Relaxed structures: I41/amd GdVO4(110) on Pnma BaCO3(100)

3 cells of GdVO4(110) on 2 of BaCO3(100), with [1-13] along [011]; the film is strained by +2.9% and −3.8% in the plane and −0.1% along its normal. The learned potential PET-MAD placed the film on the substrate, for up to three pairs of terminations. DFT then relaxed up to 6 Å on each side of the interface, with the rest of the substrate held and the rest of the film rigid, and the same atoms of each slab alone.

The interface (24 Ba, 24 C, 24 Gd, 168 O and 24 V atoms), relaxed in r2SCAN+rVV10:
264
Lattice="5.3228 8.9186 0 -5.3228 8.9186 0 0 0 51.84" pbc="T T F"
C 1.335 2.238 6.646
C 1.334 11.156 6.646
O 0.221 1.583 6.664
O 1.337 3.523 6.66
O -2.877 10.498 6.69
O 0.221 10.501 6.664
O 2.446 10.498 6.69
O 1.337 12.441 6.66
Ba -1.329 3.58 7.512
Ba -1.329 12.498 7.512
Ba -3.996 8.274 7.612
Ba 1.326 8.274 7.612
O -2.451 6.088 8.481
O -0.217 6.087 8.491
O 2.872 6.088 8.481
C -1.334 6.724 8.509
C 3.989 6.724 8.509
O -1.333 8.019 8.5
O 3.99 8.019 8.5
O -0.217 15.006 8.491
O 0.215 2.82 9.701
O -3.991 9.806 9.743
O 1.331 9.806 9.743
C -3.991 11.1 9.698
C 1.332 11.1 9.698
O -2.874 11.738 9.706
O 0.215 11.739 9.701
O 2.448 11.738 9.706
Ba 1.333 5.201 10.623
Ba 1.332 14.119 10.623
Ba -1.332 9.661 10.726
Ba 3.991 9.661 10.726
O -1.331 5.343 11.677
C -1.331 6.636 11.726
O -2.452 7.284 11.726
O -0.21 7.284 11.726
O 2.871 7.284 11.726
O -1.331 14.261 11.677
C -1.331 15.555 11.726
O -0.21 16.203 11.726
O 0.21 1.635 12.783
C 1.331 2.283 12.784
O 1.331 3.576 12.832
O -2.871 10.553 12.783
O 0.21 10.553 12.783
O 2.452 10.553 12.783
C 1.331 11.201 12.784
O 1.331 12.495 12.832
Ba -1.331 3.711 13.848
Ba -3.992 8.171 13.797
Ba 1.331 8.171 13.797
Ba -1.331 12.63 13.848
O -1.331 8.036 14.812
O 3.992 8.036 14.812
O -2.452 6.094 14.862
O -0.21 6.094 14.862
O 2.871 6.094 14.862
C -1.331 6.742 14.861
C 3.992 6.742 14.861
O -0.21 15.012 14.862
O 0.21 2.825 15.918
C -3.992 11.095 15.919
C 1.331 11.095 15.919
O -2.871 11.743 15.918
O 0.21 11.743 15.918
O 2.452 11.743 15.918
O -3.992 9.802 15.968
O 1.331 9.802 15.968
Ba 1.331 5.207 16.932
Ba 1.331 14.126 16.932
Ba -1.331 9.667 16.984
Ba 3.992 9.667 16.984
O -1.331 5.343 17.948
O -1.331 14.261 17.948
C -1.331 6.636 17.997
O -2.452 7.284 17.998
O -0.21 7.284 17.998
O 2.871 7.284 17.998
C -1.331 15.555 17.997
O -0.21 16.203 17.998
O 0.21 1.635 19.054
C 1.331 2.283 19.055
O 1.329 3.57 19.11
O -2.871 10.553 19.054
O 0.21 10.553 19.054
O 2.452 10.553 19.054
C 1.331 11.201 19.055
O 1.331 12.488 19.116
Ba -3.997 8.152 20.054
Ba 1.305 8.157 20.069
Ba -1.338 12.648 20.113
Ba -1.319 3.734 20.155
O -2.406 6.083 20.934
O 3.967 8.015 21.034
O -1.345 8.06 20.956
O 2.87 6.068 21.09
C 3.975 6.725 21.147
C -1.324 6.771 21.095
O -0.222 15.019 21.249
O -0.207 6.17 21.328
C 1.181 2.274 22.229
O -4.137 9.903 22.152
O -3.02 11.836 22.162
O 1.196 9.828 22.292
C 1.234 11.116 22.276
O 2.37 11.73 22.253
O 0.136 11.796 22.322
O 0.082 2.909 22.414
Ba 3.877 9.569 23.18
Ba -1.573 9.778 23.154
Ba 1.435 14.14 23.298
O -2.301 7.265 23.395
Ba 1.543 5.234 23.469
O 3.533 6.966 23.701
C -1.365 6.992 24.199
O -0.964 5.777 24.419
C -1.014 15.655 24.692
O -0.791 7.948 24.869
O -0.826 14.438 25.085
O -0.365 16.631 25.22
O -3.957 9.864 25.468
O -2.764 12.365 25.488
O 2.691 9.306 25.674
O 1.366 12.795 25.664
O 1.552 6.65 25.849
O -2.989 6.45 26.002
V -3.338 11.081 26.453
V 2.029 8.057 26.647
Gd -0.72 12.685 26.685
Gd -0.653 6.569 26.757
Gd 4.75 9.401 26.798
V 1.99 13.953 26.771
O -1.892 10.689 27.334
O 0.618 2.468 27.467
O -1.806 4.649 27.496
O 0.588 8.444 27.512
O 3.354 7.754 27.708
O 0.646 14.185 27.827
O 3.434 10.697 28.245
O 0.604 11.337 28.184
O -1.938 13.733 28.244
O 0.589 5.412 28.326
O -1.87 7.728 28.326
O -4.691 8.284 28.277
Gd -0.656 9.581 29.12
V 2.002 11.029 29.122
Gd -0.645 3.57 29.169
V 1.998 5.083 29.207
V -3.284 8.044 29.216
Gd -0.654 15.475 29.23
O 1.565 3.718 30.105
O -2.863 9.434 30.077
O 1.53 9.717 30.09
O 2.454 12.36 30.074
O 2.474 6.364 30.2
O -3.757 6.776 30.219
O -0.2 1.944 30.783
O -1.097 5.231 30.789
O -0.214 7.902 30.784
O 4.216 8.214 30.791
O -1.1 11.199 30.765
O -0.202 13.854 30.812
V -0.651 6.567 31.739
Gd 2.011 8.053 31.721
V 4.672 9.54 31.739
Gd -3.312 11.026 31.721
V -0.651 12.513 31.739
Gd 2.011 13.999 31.721
O 0.757 6.29 32.665
O -2.057 6.842 32.669
O -4.566 9.263 32.665
O 3.266 9.815 32.669
O 0.757 12.236 32.665
O -2.057 12.787 32.669
O 0.757 3.319 33.3
O -2.057 3.869 33.303
O 3.265 6.842 33.303
O 0.757 9.265 33.3
O -2.057 9.815 33.303
O 0.757 15.21 33.3
V -0.65 3.593 34.229
Gd 2.011 5.081 34.248
Gd -3.312 8.054 34.248
V -0.65 9.539 34.229
Gd 2.011 11.027 34.248
V -0.65 15.484 34.229
O -1.111 2.26 35.178
O -0.192 4.927 35.178
O -1.111 8.206 35.178
O -0.192 10.873 35.178
O -1.111 14.152 35.178
O -0.191 16.818 35.178
O -2.854 6.414 35.846
O 1.549 6.722 35.846
O 2.468 9.387 35.846
O -3.774 9.695 35.846
O -2.854 12.36 35.846
O 1.549 12.668 35.846
Gd -0.65 6.567 36.777
V 2.01 8.053 36.796
Gd 4.672 9.54 36.777
V -3.312 11.026 36.796
Gd -0.65 12.512 36.777
V 2.01 13.999 36.796
O 0.604 2.382 37.726
O -1.904 4.804 37.721
O 3.419 7.776 37.721
O 0.604 8.328 37.726
O -1.904 10.749 37.721
O 0.604 14.274 37.726
O 0.604 5.356 38.359
O -1.904 7.778 38.357
O -4.719 8.329 38.359
O 3.418 10.751 38.357
O 0.604 11.302 38.359
O -1.904 13.724 38.357
Gd -0.651 3.595 39.304
V 2.011 5.079 39.286
V -3.311 8.052 39.286
Gd -0.651 9.541 39.304
V 2.011 11.025 39.286
Gd -0.651 15.486 39.304
O 1.544 3.753 40.235
O 2.477 6.406 40.236
O -3.779 6.726 40.235
O -2.845 9.379 40.236
O 1.544 9.698 40.235
O 2.478 12.352 40.236
O -0.183 1.941 40.843
O -1.121 5.25 40.842
O -0.183 7.887 40.843
O 4.201 8.223 40.842
O -1.121 11.195 40.842
O -0.183 13.833 40.843
V -0.65 6.567 41.783
Gd 2.012 8.053 41.823
V 4.673 9.54 41.783
Gd -3.311 11.026 41.823
V -0.65 12.513 41.783
Gd 2.012 13.999 41.823
O 0.766 6.252 42.683
O -2.066 6.88 42.686
O -4.556 9.225 42.683
O 3.256 9.853 42.686
O 0.766 12.198 42.683
O -2.066 12.826 42.686
O 0.767 3.194 43.43
O -2.066 3.99 43.428
O 3.257 6.963 43.428
O 0.767 9.14 43.43
O -2.066 9.936 43.428
O 0.767 15.085 43.43
Gd 2.01 5.08 44.124
Gd -3.313 8.053 44.124
Gd 2.009 11.026 44.124
V -0.65 3.593 44.386
V -0.65 9.539 44.386
V -0.65 15.485 44.386
O -1.358 2.339 45.261
O 0.055 4.849 45.261
O -1.358 8.285 45.261
O 0.055 10.795 45.261
O -1.358 14.231 45.261
O 0.055 16.74 45.261

The strained slab of I41/amd GdVO4(110) alone (24 Gd, 96 O and 24 V atoms), relaxed in r2SCAN+rVV10:
144
Lattice="5.3228 8.9186 0 -5.3228 8.9186 0 0 0 33.6" pbc="T T F"
O -2.634 6.34 6.968
O 1.325 6.802 6.967
O 2.688 9.313 6.968
O -3.998 9.775 6.967
O -2.635 12.286 6.968
O 1.325 12.748 6.967
V 2.007 8.057 7.859
V -3.316 11.03 7.859
V 2.007 14.003 7.859
Gd -0.654 6.571 8.082
Gd 4.669 9.543 8.082
Gd -0.654 12.516 8.082
O 0.598 2.508 8.817
O -1.905 4.686 8.815
O 3.418 7.659 8.815
O 0.598 8.454 8.817
O -1.905 10.631 8.815
O 0.598 14.4 8.817
O 0.593 5.402 9.573
O -1.9 7.738 9.574
O -4.73 8.375 9.573
O 3.422 10.711 9.574
O 0.593 11.348 9.573
O -1.9 13.684 9.574
Gd -0.654 3.598 10.455
V 2.007 5.084 10.477
V -3.315 8.057 10.477
Gd -0.654 9.544 10.455
V 2.007 11.03 10.477
Gd -0.654 15.489 10.455
O 1.548 3.767 11.427
O 2.466 6.403 11.426
O -3.774 6.739 11.427
O -2.857 9.376 11.426
O 1.548 9.712 11.427
O 2.466 12.349 11.426
O -0.203 1.952 12.073
O -1.106 5.245 12.071
O -0.203 7.898 12.073
O 4.216 8.218 12.071
O -1.106 11.191 12.071
O -0.204 13.844 12.073
V -0.654 6.571 13.027
Gd 2.008 8.057 13.008
V 4.668 9.544 13.027
Gd -3.315 11.03 13.008
V -0.654 12.517 13.027
Gd 2.008 14.003 13.008
O 0.754 6.294 13.953
O -2.06 6.846 13.957
O -4.569 9.267 13.953
O 3.262 9.818 13.957
O 0.754 12.24 13.953
O -2.06 12.791 13.957
O 0.753 3.323 14.588
O -2.061 3.873 14.591
O 3.262 6.846 14.591
O 0.754 9.269 14.588
O -2.061 9.819 14.591
O 0.753 15.214 14.588
V -0.653 3.597 15.517
Gd 2.007 5.085 15.535
Gd -3.315 8.058 15.535
V -0.653 9.542 15.517
Gd 2.007 11.031 15.535
V -0.653 15.488 15.517
O -1.114 2.264 16.466
O -0.195 4.931 16.466
O -1.114 8.21 16.466
O -0.195 10.877 16.466
O -1.114 14.156 16.466
O -0.195 16.822 16.466
O -2.858 6.418 17.134
O 1.546 6.726 17.133
O 2.465 9.391 17.134
O -3.777 9.699 17.133
O -2.858 12.364 17.134
O 1.546 12.672 17.133
Gd -0.654 6.571 18.065
V 2.007 8.057 18.083
Gd 4.669 9.543 18.065
V -3.316 11.03 18.083
Gd -0.654 12.516 18.065
V 2.007 14.003 18.083
O 0.601 2.386 19.013
O -1.908 4.808 19.009
O 3.415 7.78 19.009
O 0.601 8.332 19.013
O -1.908 10.753 19.009
O 0.601 14.278 19.013
O 0.601 5.36 19.647
O -1.908 7.782 19.645
O -4.722 8.333 19.647
O 3.415 10.755 19.645
O 0.601 11.306 19.647
O -1.908 13.728 19.645
Gd -0.654 3.599 20.592
V 2.008 5.083 20.574
V -3.315 8.056 20.574
Gd -0.654 9.544 20.592
V 2.008 11.029 20.574
Gd -0.654 15.49 20.592
O 1.54 3.757 21.523
O 2.474 6.41 21.524
O -3.782 6.729 21.523
O -2.849 9.383 21.524
O 1.54 9.702 21.523
O 2.474 12.356 21.524
O -0.187 1.945 22.13
O -1.125 5.253 22.129
O -0.187 7.891 22.13
O 4.198 8.226 22.129
O -1.125 11.199 22.129
O -0.187 13.837 22.13
V -0.654 6.571 23.07
Gd 2.009 8.057 23.111
V 4.669 9.544 23.07
Gd -3.314 11.03 23.111
V -0.654 12.517 23.07
Gd 2.009 14.003 23.111
O 0.763 6.256 23.97
O -2.07 6.884 23.974
O -4.56 9.229 23.97
O 3.253 9.857 23.974
O 0.763 12.202 23.97
O -2.07 12.83 23.974
O 0.764 3.198 24.718
O -2.069 3.994 24.716
O 3.254 6.967 24.716
O 0.764 9.144 24.718
O -2.069 9.94 24.716
O 0.764 15.089 24.718
Gd 2.006 5.084 25.412
Gd -3.317 8.057 25.412
Gd 2.006 11.03 25.412
V -0.654 3.597 25.674
V -0.654 9.543 25.674
V -0.654 15.489 25.674
O -1.362 2.343 26.549
O 0.052 4.853 26.549
O -1.362 8.289 26.549
O 0.052 10.799 26.549
O -1.362 14.235 26.549
O 0.052 16.744 26.549
